Relaxed structures from a DFT study of these cases:
- a 2-atom Au cluster on TiN(111), with a full layer of O in the places of the next N
- a single Au adatom on TiN(111), with a full layer of O in the places of the next N
- a 3-atom Au cluster on TiN(111), with a full layer of O in the places of the next N
- a 4-atom Au cluster on TiN(111), with a full layer of O in the places of the next N
- a 5-atom Au cluster on TiN(111), with a full layer of O in the places of the next N
- a 6-atom Au cluster on TiN(111), with a full layer of O in the places of the next N

They can include metastable forms and reference structures, such as a clean host or a free molecule. Learned potentials proposed many of the starting structures, and made any amorphous part.

A slab (AuN36O24Ti48, net moment 0.5 μB), relaxed in r2SCAN+rVV10 with the first 48 atoms held:
109
Lattice="10.3475 0 0 -5.1737 8.9612 0 0 0 27.7" pbc="T T F"
O 1.725 0 2
O 6.898 0 2
O -0.862 1.494 2
O 4.311 1.494 2
O 1.725 2.987 2
O 6.898 2.987 2
O -0.862 4.481 2
O 4.311 4.481 2
O -3.449 5.974 2
O 1.725 5.974 2
O -0.862 7.468 2
O 4.311 7.468 2
Ti 3.449 0 2.95
Ti 8.623 0 2.95
Ti 0.862 1.494 2.95
Ti 6.036 1.494 2.95
Ti -1.725 2.987 2.95
Ti 3.449 2.987 2.95
Ti 0.862 4.481 2.95
Ti 6.036 4.481 2.95
Ti -1.725 5.974 2.95
Ti 3.449 5.974 2.95
Ti -4.312 7.468 2.95
Ti 0.862 7.468 2.95
N 0 0 4.17
N 5.174 0 4.17
N 2.587 1.494 4.17
N 7.761 1.494 4.17
N 0 2.987 4.17
N 5.174 2.987 4.17
N -2.587 4.481 4.17
N 2.587 4.481 4.17
N 0 5.974 4.17
N 5.174 5.974 4.17
N -2.587 7.468 4.17
N 2.587 7.468 4.17
Ti 1.725 0 5.389
Ti 6.898 0 5.389
Ti -0.862 1.494 5.389
Ti 4.311 1.494 5.389
Ti 1.725 2.987 5.389
Ti 6.898 2.987 5.389
Ti -0.862 4.481 5.389
Ti 4.311 4.481 5.389
Ti -3.449 5.974 5.389
Ti 1.725 5.974 5.389
Ti -0.862 7.468 5.389
Ti 4.311 7.468 5.389
N 3.448 0.002 6.608
N 0.861 1.492 6.608
N 6.035 1.495 6.608
N -1.723 2.987 6.608
N 3.449 2.987 6.607
N 0.862 4.48 6.607
N 6.038 4.48 6.608
N -1.723 5.974 6.608
N 3.449 5.974 6.607
N 0.861 7.469 6.608
N 6.035 7.466 6.608
N 3.448 8.959 6.608
Ti 5.172 0.001 7.816
Ti 2.585 1.499 7.82
Ti 7.76 1.493 7.809
Ti 0.005 2.988 7.82
Ti 5.169 2.99 7.819
Ti -2.585 4.48 7.816
Ti 2.586 4.48 7.809
Ti 0.005 5.972 7.819
Ti 5.169 5.97 7.819
Ti -2.587 7.467 7.809
Ti 2.585 7.461 7.819
Ti 5.172 8.959 7.816
N 1.725 0 9.06
N 6.899 0 9.06
N -0.863 1.494 9.06
N 4.315 1.488 9.056
N 1.722 2.983 9.056
N 6.898 2.987 9.06
N -0.869 4.481 9.056
N 4.317 4.481 9.056
N -3.449 5.974 9.06
N 1.722 5.979 9.056
N -0.863 7.468 9.06
N 4.315 7.473 9.055
Ti 3.446 0.005 10.304
Ti 0.864 1.496 10.311
Ti 6.034 1.501 10.303
Ti -1.719 2.987 10.304
Ti 3.456 2.975 10.255
Ti 0.848 4.481 10.255
Ti 6.035 4.482 10.313
Ti -1.717 5.976 10.303
Ti 3.457 5.988 10.255
Ti 0.864 7.468 10.313
Ti 6.036 7.464 10.304
Ti 3.446 8.96 10.304
O -0.001 -0.001 11.228
O 5.174 0 11.228
O 2.584 1.491 11.23
O 7.76 1.493 11.227
O -0.001 2.983 11.23
O 5.177 2.989 11.23
O -2.587 4.481 11.228
O 0 5.978 11.23
O 5.177 5.973 11.23
O -2.587 7.467 11.227
O 2.584 7.47 11.23
O 2.587 4.481 11.287
Au 2.589 4.484 13.392

A slab (AuN36O24Ti48), relaxed in r2SCAN+rVV10 with the first 48 atoms held:
109
Lattice="10.3475 0 0 -5.1737 8.9612 0 0 0 27.7" pbc="T T F"
O 1.725 0 2
O 6.898 0 2
O -0.862 1.494 2
O 4.311 1.494 2
O 1.725 2.987 2
O 6.898 2.987 2
O -0.862 4.481 2
O 4.311 4.481 2
O -3.449 5.974 2
O 1.725 5.974 2
O -0.862 7.468 2
O 4.311 7.468 2
Ti 3.449 0 2.95
Ti 8.623 0 2.95
Ti 0.862 1.494 2.95
Ti 6.036 1.494 2.95
Ti -1.725 2.987 2.95
Ti 3.449 2.987 2.95
Ti 0.862 4.481 2.95
Ti 6.036 4.481 2.95
Ti -1.725 5.974 2.95
Ti 3.449 5.974 2.95
Ti -4.312 7.468 2.95
Ti 0.862 7.468 2.95
N 0 0 4.17
N 5.174 0 4.17
N 2.587 1.494 4.17
N 7.761 1.494 4.17
N 0 2.987 4.17
N 5.174 2.987 4.17
N -2.587 4.481 4.17
N 2.587 4.481 4.17
N 0 5.974 4.17
N 5.174 5.974 4.17
N -2.587 7.468 4.17
N 2.587 7.468 4.17
Ti 1.725 0 5.389
Ti 6.898 0 5.389
Ti -0.862 1.494 5.389
Ti 4.311 1.494 5.389
Ti 1.725 2.987 5.389
Ti 6.898 2.987 5.389
Ti -0.862 4.481 5.389
Ti 4.311 4.481 5.389
Ti -3.449 5.974 5.389
Ti 1.725 5.974 5.389
Ti -0.862 7.468 5.389
Ti 4.311 7.468 5.389
N 3.435 0.001 6.596
N 8.623 0.001 6.6
N 0.858 1.487 6.61
N 6.044 1.494 6.609
N 3.45 2.988 6.614
N 8.619 2.981 6.61
N 0.87 4.494 6.596
N 6.044 4.469 6.596
N -1.724 5.975 6.614
N 3.446 5.982 6.61
N -4.316 7.475 6.609
N 0.871 7.469 6.61
Ti 5.139 0.002 7.76
Ti 2.571 1.479 7.818
Ti 0.018 3.02 7.761
Ti 5.196 2.983 7.818
Ti 2.582 4.504 7.818
Ti 7.756 4.46 7.819
Ti 5.193 5.945 7.76
Ti 0.022 5.982 7.818
Ti -2.602 7.485 7.818
Ti 10.301 0.002 7.867
Ti 7.785 1.454 7.867
Ti 2.611 7.509 7.867
N 6.841 0.001 9.008
N -0.833 1.545 9.008
N 4.341 7.418 9.008
N 1.726 0.001 9.055
N 4.304 1.491 9.054
N 1.725 2.996 9.054
N 6.898 2.989 9.055
N -0.855 4.486 9.054
N 4.319 4.477 9.054
N 1.725 5.974 9.055
N 6.899 5.966 9.054
N -0.869 7.473 9.054
Ti 0.81 1.483 10.212
Ti 6.073 1.454 10.212
Ti 8.64 2.936 10.212
Ti 3.466 6.027 10.213
Ti 0.899 7.509 10.213
Ti 5.984 7.48 10.212
Ti 3.467 0 10.344
Ti 0.853 4.465 10.343
Ti 6.026 4.496 10.344
Ti 3.448 2.987 10.369
Ti -1.724 5.974 10.369
O 5.175 0 11.225
O 2.6 1.5 11.209
O 0 2.987 11.225
O 5.163 2.996 11.209
O -2.588 4.495 11.209
O 2.586 4.467 11.209
O -0.011 5.967 11.209
O 5.174 5.975 11.226
O -2.574 7.463 11.209
O 0.013 0.001 11.348
O 7.755 1.504 11.347
O 2.581 7.458 11.348
Ti 8.624 0.001 11.939
Au 8.624 -0.001 14.323

A slab (AuN36O24Ti48, net moment 0.3 μB), relaxed in RPBE with the first 48 atoms held:
109
Lattice="10.3475 0 0 -5.1737 8.9612 0 0 0 27.7" pbc="T T F"
O 1.725 0 2
O 6.898 0 2
O -0.862 1.494 2
O 4.311 1.494 2
O 1.725 2.987 2
O 6.898 2.987 2
O -0.862 4.481 2
O 4.311 4.481 2
O -3.449 5.974 2
O 1.725 5.974 2
O -0.862 7.468 2
O 4.311 7.468 2
Ti 3.449 0 2.95
Ti 8.623 0 2.95
Ti 0.862 1.494 2.95
Ti 6.036 1.494 2.95
Ti -1.725 2.987 2.95
Ti 3.449 2.987 2.95
Ti 0.862 4.481 2.95
Ti 6.036 4.481 2.95
Ti -1.725 5.974 2.95
Ti 3.449 5.974 2.95
Ti -4.312 7.468 2.95
Ti 0.862 7.468 2.95
N 0 0 4.17
N 5.174 0 4.17
N 2.587 1.494 4.17
N 7.761 1.494 4.17
N 0 2.987 4.17
N 5.174 2.987 4.17
N -2.587 4.481 4.17
N 2.587 4.481 4.17
N 0 5.974 4.17
N 5.174 5.974 4.17
N -2.587 7.468 4.17
N 2.587 7.468 4.17
Ti 1.725 0 5.389
Ti 6.898 0 5.389
Ti -0.862 1.494 5.389
Ti 4.311 1.494 5.389
Ti 1.725 2.987 5.389
Ti 6.898 2.987 5.389
Ti -0.862 4.481 5.389
Ti 4.311 4.481 5.389
Ti -3.449 5.974 5.389
Ti 1.725 5.974 5.389
Ti -0.862 7.468 5.389
Ti 4.311 7.468 5.389
N 3.448 0.002 6.64
N 0.862 1.493 6.64
N 6.035 1.496 6.64
N -1.722 2.987 6.64
N 3.449 2.988 6.64
N 0.863 4.481 6.639
N 6.037 4.481 6.64
N -1.722 5.974 6.64
N 3.449 5.973 6.64
N 0.862 7.469 6.64
N 6.035 7.466 6.64
N 3.448 8.959 6.64
Ti 0 0 7.869
Ti 5.174 -0.001 7.869
Ti 2.586 1.499 7.876
Ti 7.761 1.493 7.864
Ti 0.005 2.989 7.876
Ti 5.169 2.991 7.875
Ti -2.588 4.48 7.869
Ti 2.587 4.48 7.864
Ti 0.005 5.972 7.875
Ti 5.169 5.97 7.875
Ti -2.587 7.468 7.864
Ti 2.586 7.462 7.875
N 1.724 -0.001 9.134
N 6.897 0 9.133
N -0.863 1.493 9.134
N 4.314 1.489 9.128
N 1.722 2.984 9.131
N 6.899 2.988 9.133
N -0.867 4.481 9.128
N 4.316 4.481 9.13
N -3.448 5.974 9.133
N 1.722 5.978 9.13
N -0.862 7.469 9.133
N 4.314 7.472 9.128
Ti 3.445 0.006 10.396
Ti 0.863 1.496 10.402
Ti 6.034 1.501 10.395
Ti -1.718 2.987 10.396
Ti 3.451 2.984 10.353
Ti 0.858 4.481 10.353
Ti 6.035 4.482 10.403
Ti -1.717 5.976 10.395
Ti 3.452 5.979 10.353
Ti 0.864 7.468 10.403
Ti 6.035 7.463 10.396
Ti 3.445 8.958 10.396
O 5.173 0.001 11.355
O 2.585 1.49 11.355
O 7.761 1.494 11.353
O -0.002 2.984 11.355
O 5.178 2.988 11.355
O -2.586 4.481 11.354
O 2.587 4.481 11.447
O -0.001 5.978 11.355
O 5.178 5.974 11.354
O -2.587 7.468 11.353
O 2.585 7.471 11.355
O 5.173 8.96 11.354
Au 2.587 4.481 13.663

A slab (AuN36O24Ti48, net moment 0.2 μB), relaxed in PBEsol with the first 48 atoms held:
109
Lattice="10.3475 0 0 -5.1737 8.9612 0 0 0 27.7" pbc="T T F"
O 1.725 0 2
O 6.898 0 2
O -0.862 1.494 2
O 4.311 1.494 2
O 1.725 2.987 2
O 6.898 2.987 2
O -0.862 4.481 2
O 4.311 4.481 2
O -3.449 5.974 2
O 1.725 5.974 2
O -0.862 7.468 2
O 4.311 7.468 2
Ti 3.449 0 2.95
Ti 8.623 0 2.95
Ti 0.862 1.494 2.95
Ti 6.036 1.494 2.95
Ti -1.725 2.987 2.95
Ti 3.449 2.987 2.95
Ti 0.862 4.481 2.95
Ti 6.036 4.481 2.95
Ti -1.725 5.974 2.95
Ti 3.449 5.974 2.95
Ti -4.312 7.468 2.95
Ti 0.862 7.468 2.95
N 0 0 4.17
N 5.174 0 4.17
N 2.587 1.494 4.17
N 7.761 1.494 4.17
N 0 2.987 4.17
N 5.174 2.987 4.17
N -2.587 4.481 4.17
N 2.587 4.481 4.17
N 0 5.974 4.17
N 5.174 5.974 4.17
N -2.587 7.468 4.17
N 2.587 7.468 4.17
Ti 1.725 0 5.389
Ti 6.898 0 5.389
Ti -0.862 1.494 5.389
Ti 4.311 1.494 5.389
Ti 1.725 2.987 5.389
Ti 6.898 2.987 5.389
Ti -0.862 4.481 5.389
Ti 4.311 4.481 5.389
Ti -3.449 5.974 5.389
Ti 1.725 5.974 5.389
Ti -0.862 7.468 5.389
Ti 4.311 7.468 5.389
N 3.448 0.002 6.594
N 0.862 1.493 6.593
N 6.035 1.496 6.594
N -1.722 2.987 6.594
N 3.449 2.988 6.594
N 0.863 4.481 6.594
N 6.037 4.481 6.593
N -1.722 5.974 6.594
N 3.448 5.973 6.594
N 0.862 7.468 6.593
N 6.034 7.465 6.594
N 3.448 8.959 6.594
Ti 5.173 0 7.792
Ti 2.585 1.498 7.797
Ti 7.761 1.493 7.786
Ti 0.005 2.988 7.797
Ti 5.17 2.991 7.797
Ti -2.586 4.48 7.792
Ti 2.587 4.48 7.789
Ti 0.005 5.972 7.797
Ti 5.169 5.97 7.796
Ti -2.587 7.467 7.786
Ti 2.585 7.462 7.796
Ti 5.173 8.96 7.792
N 1.724 0 9.025
N 6.898 0 9.025
N -0.863 1.493 9.025
N 4.315 1.487 9.019
N 1.721 2.982 9.022
N 6.899 2.987 9.025
N -0.87 4.481 9.019
N 4.318 4.481 9.022
N -3.449 5.974 9.025
N 1.721 5.98 9.022
N -0.862 7.468 9.025
N 4.315 7.474 9.019
Ti 3.457 2.974 10.21
Ti 0.847 4.481 10.21
Ti 3.457 5.989 10.21
Ti 3.446 0.005 10.257
Ti 0.864 1.496 10.265
Ti 6.035 1.501 10.257
Ti -1.719 2.986 10.257
Ti 6.034 4.482 10.266
Ti -1.718 5.977 10.257
Ti 0.864 7.467 10.266
Ti 6.036 7.464 10.257
Ti 3.446 8.96 10.257
O 0 -0.001 11.184
O 5.174 0 11.184
O 2.585 1.49 11.187
O 7.761 1.494 11.184
O -0.002 2.984 11.187
O 5.178 2.988 11.187
O -2.587 4.481 11.184
O -0.001 5.978 11.187
O 5.177 5.974 11.187
O -2.587 7.468 11.184
O 2.585 7.471 11.187
O 2.587 4.481 11.262
Au 2.587 4.483 13.332

A slab (Au2N36O24Ti48), relaxed in r2SCAN+rVV10 with the first 48 atoms held:
110
Lattice="10.3475 0 0 -5.1737 8.9612 0 0 0 27.7" pbc="T T F"
O 1.725 0 2
O 6.898 0 2
O -0.862 1.494 2
O 4.311 1.494 2
O 1.725 2.987 2
O 6.898 2.987 2
O -0.862 4.481 2
O 4.311 4.481 2
O -3.449 5.974 2
O 1.725 5.974 2
O -0.862 7.468 2
O 4.311 7.468 2
Ti 3.449 0 2.95
Ti 8.623 0 2.95
Ti 0.862 1.494 2.95
Ti 6.036 1.494 2.95
Ti -1.725 2.987 2.95
Ti 3.449 2.987 2.95
Ti 0.862 4.481 2.95
Ti 6.036 4.481 2.95
Ti -1.725 5.974 2.95
Ti 3.449 5.974 2.95
Ti -4.312 7.468 2.95
Ti 0.862 7.468 2.95
N 0 0 4.17
N 5.174 0 4.17
N 2.587 1.494 4.17
N 7.761 1.494 4.17
N 0 2.987 4.17
N 5.174 2.987 4.17
N -2.587 4.481 4.17
N 2.587 4.481 4.17
N 0 5.974 4.17
N 5.174 5.974 4.17
N -2.587 7.468 4.17
N 2.587 7.468 4.17
Ti 1.725 0 5.389
Ti 6.898 0 5.389
Ti -0.862 1.494 5.389
Ti 4.311 1.494 5.389
Ti 1.725 2.987 5.389
Ti 6.898 2.987 5.389
Ti -0.862 4.481 5.389
Ti 4.311 4.481 5.389
Ti -3.449 5.974 5.389
Ti 1.725 5.974 5.389
Ti -0.862 7.468 5.389
Ti 4.311 7.468 5.389
N 8.622 0.002 6.607
N 0.862 1.492 6.607
N 6.035 1.495 6.607
N -1.725 2.988 6.607
N 3.448 2.986 6.607
N 0.863 4.481 6.607
N 6.036 4.481 6.607
N -1.723 5.974 6.607
N 3.449 5.974 6.607
N -4.312 7.467 6.607
N 0.863 7.468 6.607
N -1.725 8.96 6.607
Ti 5.174 0 7.806
Ti 2.584 1.489 7.813
Ti 7.758 1.497 7.813
Ti 0 2.986 7.806
Ti 5.173 2.989 7.815
Ti -2.588 4.482 7.814
Ti 2.589 4.481 7.815
Ti 0.004 5.974 7.813
Ti 5.173 5.974 7.814
Ti -2.588 7.465 7.814
Ti 2.589 7.467 7.815
Ti 5.173 8.959 7.814
N 1.727 0.004 9.056
N 6.897 0 9.057
N -0.862 1.494 9.057
N 4.312 1.493 9.057
N 1.724 2.987 9.057
N 6.901 2.983 9.056
N -0.862 4.48 9.057
N 4.31 4.479 9.057
N -3.447 5.974 9.057
N 1.72 5.974 9.056
N -0.862 7.468 9.057
N 4.311 7.47 9.057
Ti 3.451 0.003 10.3
Ti 0.864 1.497 10.304
Ti 6.038 1.494 10.303
Ti -1.724 2.987 10.3
Ti 3.454 2.995 10.308
Ti 0.861 4.482 10.3
Ti 6.045 4.466 10.271
Ti -1.732 5.975 10.312
Ti 3.431 5.975 10.273
Ti -4.302 7.484 10.272
Ti 0.862 7.468 10.301
Ti 3.454 8.956 10.309
O -0.005 0.007 11.223
O 5.174 0 11.223
O 2.587 1.494 11.222
O 7.761 1.493 11.222
O 0 2.987 11.223
O 5.169 2.981 11.223
O -2.579 4.482 11.223
O 2.584 4.474 11.223
O -0.001 5.974 11.222
O -2.579 7.467 11.223
O 2.584 7.475 11.223
O 5.174 5.974 11.252
Au 5.177 5.99 13.364
Au 5.19 6.015 15.824

A slab (Au2N36O24Ti48), relaxed in r2SCAN+rVV10 with the first 48 atoms held:
110
Lattice="10.3475 0 0 -5.1737 8.9612 0 0 0 27.7" pbc="T T F"
O 1.725 0 2
O 6.898 0 2
O -0.862 1.494 2
O 4.311 1.494 2
O 1.725 2.987 2
O 6.898 2.987 2
O -0.862 4.481 2
O 4.311 4.481 2
O -3.449 5.974 2
O 1.725 5.974 2
O -0.862 7.468 2
O 4.311 7.468 2
Ti 3.449 0 2.95
Ti 8.623 0 2.95
Ti 0.862 1.494 2.95
Ti 6.036 1.494 2.95
Ti -1.725 2.987 2.95
Ti 3.449 2.987 2.95
Ti 0.862 4.481 2.95
Ti 6.036 4.481 2.95
Ti -1.725 5.974 2.95
Ti 3.449 5.974 2.95
Ti -4.312 7.468 2.95
Ti 0.862 7.468 2.95
N 0 0 4.17
N 5.174 0 4.17
N 2.587 1.494 4.17
N 7.761 1.494 4.17
N 0 2.987 4.17
N 5.174 2.987 4.17
N -2.587 4.481 4.17
N 2.587 4.481 4.17
N 0 5.974 4.17
N 5.174 5.974 4.17
N -2.587 7.468 4.17
N 2.587 7.468 4.17
Ti 1.725 0 5.389
Ti 6.898 0 5.389
Ti -0.862 1.494 5.389
Ti 4.311 1.494 5.389
Ti 1.725 2.987 5.389
Ti 6.898 2.987 5.389
Ti -0.862 4.481 5.389
Ti 4.311 4.481 5.389
Ti -3.449 5.974 5.389
Ti 1.725 5.974 5.389
Ti -0.862 7.468 5.389
Ti 4.311 7.468 5.389
N 0.863 1.492 6.606
N 6.035 1.491 6.607
N 3.448 2.987 6.604
N 8.622 2.985 6.604
N 0.861 4.481 6.608
N 6.035 4.478 6.605
N -1.726 5.971 6.608
N 3.447 5.975 6.608
N -4.311 7.466 6.604
N 0.862 7.467 6.607
N -1.724 8.96 6.607
N 3.45 8.959 6.608
Ti 2.589 1.493 7.813
Ti 7.76 1.491 7.81
Ti -0.005 2.982 7.804
Ti 5.168 2.982 7.813
Ti 2.585 4.478 7.808
Ti 7.757 4.47 7.811
Ti -0.001 5.977 7.817
Ti 5.175 5.973 7.804
Ti -2.589 7.464 7.811
Ti 2.58 7.467 7.817
Ti -5.168 8.956 7.812
Ti 0 8.955 7.819
N -0.864 1.494 9.055
N 4.308 1.497 9.054
N 1.724 2.986 9.055
N 6.902 2.991 9.053
N -0.864 4.476 9.054
N 4.311 4.479 9.055
N 1.722 5.977 9.063
N 6.897 5.974 9.055
N -0.856 7.465 9.063
N 4.314 7.465 9.054
N -3.457 8.959 9.053
N 1.722 8.953 9.063
Ti 3.425 0.003 10.257
Ti 8.616 0.009 10.296
Ti 0.862 1.494 10.296
Ti 6.047 1.516 10.259
Ti -1.722 2.993 10.312
Ti 3.456 2.98 10.316
Ti 0.868 4.478 10.293
Ti 6.039 4.484 10.295
Ti -1.725 5.985 10.296
Ti 3.453 5.971 10.293
Ti -4.314 7.472 10.312
Ti 0.868 7.458 10.332
O 2.583 1.501 11.223
O 7.767 1.493 11.221
O -0.003 2.984 11.222
O 5.168 2.993 11.223
O 2.588 4.476 11.219
O 7.76 4.476 11.22
O -0.011 5.951 11.22
O 5.176 5.974 11.221
O -2.591 7.46 11.222
O 2.609 7.465 11.219
O -5.173 8.959 11.221
O 5.158 0.026 11.256
Au 0.32 8.394 13.266
Au 0.75 7.644 15.568

A slab (Au2N36O24Ti48), relaxed in RPBE with the first 48 atoms held:
110
Lattice="10.3475 0 0 -5.1737 8.9612 0 0 0 27.7" pbc="T T F"
O 1.725 0 2
O 6.898 0 2
O -0.862 1.494 2
O 4.311 1.494 2
O 1.725 2.987 2
O 6.898 2.987 2
O -0.862 4.481 2
O 4.311 4.481 2
O -3.449 5.974 2
O 1.725 5.974 2
O -0.862 7.468 2
O 4.311 7.468 2
Ti 3.449 0 2.95
Ti 8.623 0 2.95
Ti 0.862 1.494 2.95
Ti 6.036 1.494 2.95
Ti -1.725 2.987 2.95
Ti 3.449 2.987 2.95
Ti 0.862 4.481 2.95
Ti 6.036 4.481 2.95
Ti -1.725 5.974 2.95
Ti 3.449 5.974 2.95
Ti -4.312 7.468 2.95
Ti 0.862 7.468 2.95
N 0 0 4.17
N 5.174 0 4.17
N 2.587 1.494 4.17
N 7.761 1.494 4.17
N 0 2.987 4.17
N 5.174 2.987 4.17
N -2.587 4.481 4.17
N 2.587 4.481 4.17
N 0 5.974 4.17
N 5.174 5.974 4.17
N -2.587 7.468 4.17
N 2.587 7.468 4.17
Ti 1.725 0 5.389
Ti 6.898 0 5.389
Ti -0.862 1.494 5.389
Ti 4.311 1.494 5.389
Ti 1.725 2.987 5.389
Ti 6.898 2.987 5.389
Ti -0.862 4.481 5.389
Ti 4.311 4.481 5.389
Ti -3.449 5.974 5.389
Ti 1.725 5.974 5.389
Ti -0.862 7.468 5.389
Ti 4.311 7.468 5.389
N 8.622 0.001 6.639
N 0.861 1.492 6.64
N 6.035 1.496 6.64
N -1.726 2.989 6.64
N 3.449 2.986 6.639
N 0.864 4.481 6.64
N 6.035 4.482 6.639
N -1.723 5.974 6.639
N 3.45 5.974 6.639
N 0.864 7.468 6.64
N 6.035 7.467 6.639
N -1.726 8.96 6.64
Ti 5.174 0 7.86
Ti 2.585 1.491 7.866
Ti 7.759 1.496 7.866
Ti 0 2.987 7.86
Ti 5.173 2.991 7.872
Ti -2.59 4.484 7.872
Ti 2.591 4.482 7.872
Ti 0.002 5.974 7.866
Ti 5.173 5.974 7.874
Ti -2.59 7.465 7.872
Ti 2.591 7.467 7.872
Ti 5.173 8.957 7.872
N 1.727 0.004 9.13
N 6.897 0.001 9.13
N -0.862 1.495 9.13
N 4.312 1.492 9.13
N 1.723 2.987 9.13
N 6.9 2.983 9.13
N -0.861 4.48 9.13
N 4.31 4.479 9.134
N -3.447 5.974 9.134
N 1.72 5.974 9.13
N -0.861 7.468 9.13
N 4.311 7.47 9.134
Ti 3.447 0 10.395
Ti 0.863 1.492 10.396
Ti 6.037 1.496 10.396
Ti 3.454 2.995 10.4
Ti 8.621 2.988 10.394
Ti 0.864 4.482 10.395
Ti 6.038 4.477 10.363
Ti -1.734 5.974 10.402
Ti 3.445 5.974 10.365
Ti -4.31 7.471 10.364
Ti 0.864 7.467 10.395
Ti 3.454 8.953 10.401
O -0.005 0.01 11.349
O 5.174 0 11.348
O 2.586 1.493 11.348
O 7.76 1.494 11.348
O 0 2.987 11.348
O 5.168 2.978 11.349
O -2.576 4.481 11.349
O 2.582 4.472 11.349
O 0.001 5.974 11.348
O -2.576 7.468 11.349
O 2.582 7.477 11.349
O 5.174 5.975 11.424
Au 5.179 5.967 13.643
Au 5.191 5.96 16.16

A slab (Au2N36O24Ti48), relaxed in PBEsol with the first 48 atoms held:
110
Lattice="10.3475 0 0 -5.1737 8.9612 0 0 0 27.7" pbc="T T F"
O 1.725 0 2
O 6.898 0 2
O -0.862 1.494 2
O 4.311 1.494 2
O 1.725 2.987 2
O 6.898 2.987 2
O -0.862 4.481 2
O 4.311 4.481 2
O -3.449 5.974 2
O 1.725 5.974 2
O -0.862 7.468 2
O 4.311 7.468 2
Ti 3.449 0 2.95
Ti 8.623 0 2.95
Ti 0.862 1.494 2.95
Ti 6.036 1.494 2.95
Ti -1.725 2.987 2.95
Ti 3.449 2.987 2.95
Ti 0.862 4.481 2.95
Ti 6.036 4.481 2.95
Ti -1.725 5.974 2.95
Ti 3.449 5.974 2.95
Ti -4.312 7.468 2.95
Ti 0.862 7.468 2.95
N 0 0 4.17
N 5.174 0 4.17
N 2.587 1.494 4.17
N 7.761 1.494 4.17
N 0 2.987 4.17
N 5.174 2.987 4.17
N -2.587 4.481 4.17
N 2.587 4.481 4.17
N 0 5.974 4.17
N 5.174 5.974 4.17
N -2.587 7.468 4.17
N 2.587 7.468 4.17
Ti 1.725 0 5.389
Ti 6.898 0 5.389
Ti -0.862 1.494 5.389
Ti 4.311 1.494 5.389
Ti 1.725 2.987 5.389
Ti 6.898 2.987 5.389
Ti -0.862 4.481 5.389
Ti 4.311 4.481 5.389
Ti -3.449 5.974 5.389
Ti 1.725 5.974 5.389
Ti -0.862 7.468 5.389
Ti 4.311 7.468 5.389
N 8.622 0.002 6.593
N 0.862 1.492 6.592
N 6.035 1.495 6.592
N -1.725 2.988 6.593
N 3.448 2.986 6.593
N 0.864 4.481 6.593
N 6.036 4.481 6.593
N -1.723 5.974 6.593
N 3.45 5.974 6.593
N -4.312 7.467 6.593
N 0.864 7.468 6.593
N -1.725 8.96 6.593
Ti 5.174 0 7.783
Ti 2.584 1.489 7.79
Ti 7.758 1.498 7.79
Ti 0 2.986 7.783
Ti 5.173 2.989 7.792
Ti -2.588 4.483 7.792
Ti 2.59 4.481 7.792
Ti 0.005 5.974 7.79
Ti 5.173 5.974 7.793
Ti -2.588 7.465 7.792
Ti 2.589 7.467 7.792
Ti 5.173 8.959 7.792
N 1.726 0.003 9.022
N 6.897 0 9.022
N -0.862 1.494 9.022
N 4.312 1.493 9.022
N 1.724 2.987 9.022
N 6.9 2.984 9.022
N -0.862 4.48 9.022
N 4.31 4.479 9.024
N -3.447 5.974 9.024
N 1.722 5.974 9.022
N -0.862 7.468 9.022
N 4.311 7.47 9.024
Ti 6.044 4.467 10.229
Ti 3.433 5.975 10.231
Ti -4.303 7.483 10.23
Ti 3.451 0.003 10.255
Ti 0.864 1.496 10.258
Ti 6.038 1.493 10.257
Ti -1.724 2.987 10.255
Ti 3.454 2.995 10.262
Ti 0.861 4.482 10.255
Ti -1.731 5.975 10.266
Ti 0.862 7.468 10.255
Ti 3.453 8.956 10.263
O -0.005 0.007 11.18
O 5.174 0 11.18
O 2.587 1.494 11.179
O 7.761 1.493 11.179
O 0 2.987 11.18
O 5.169 2.98 11.18
O -2.578 4.482 11.18
O 2.584 4.473 11.18
O -0.001 5.974 11.179
O 5.174 5.974 11.23
O -2.578 7.467 11.18
O 2.584 7.476 11.18
Au 5.181 5.992 13.317
Au 5.186 6.012 15.775
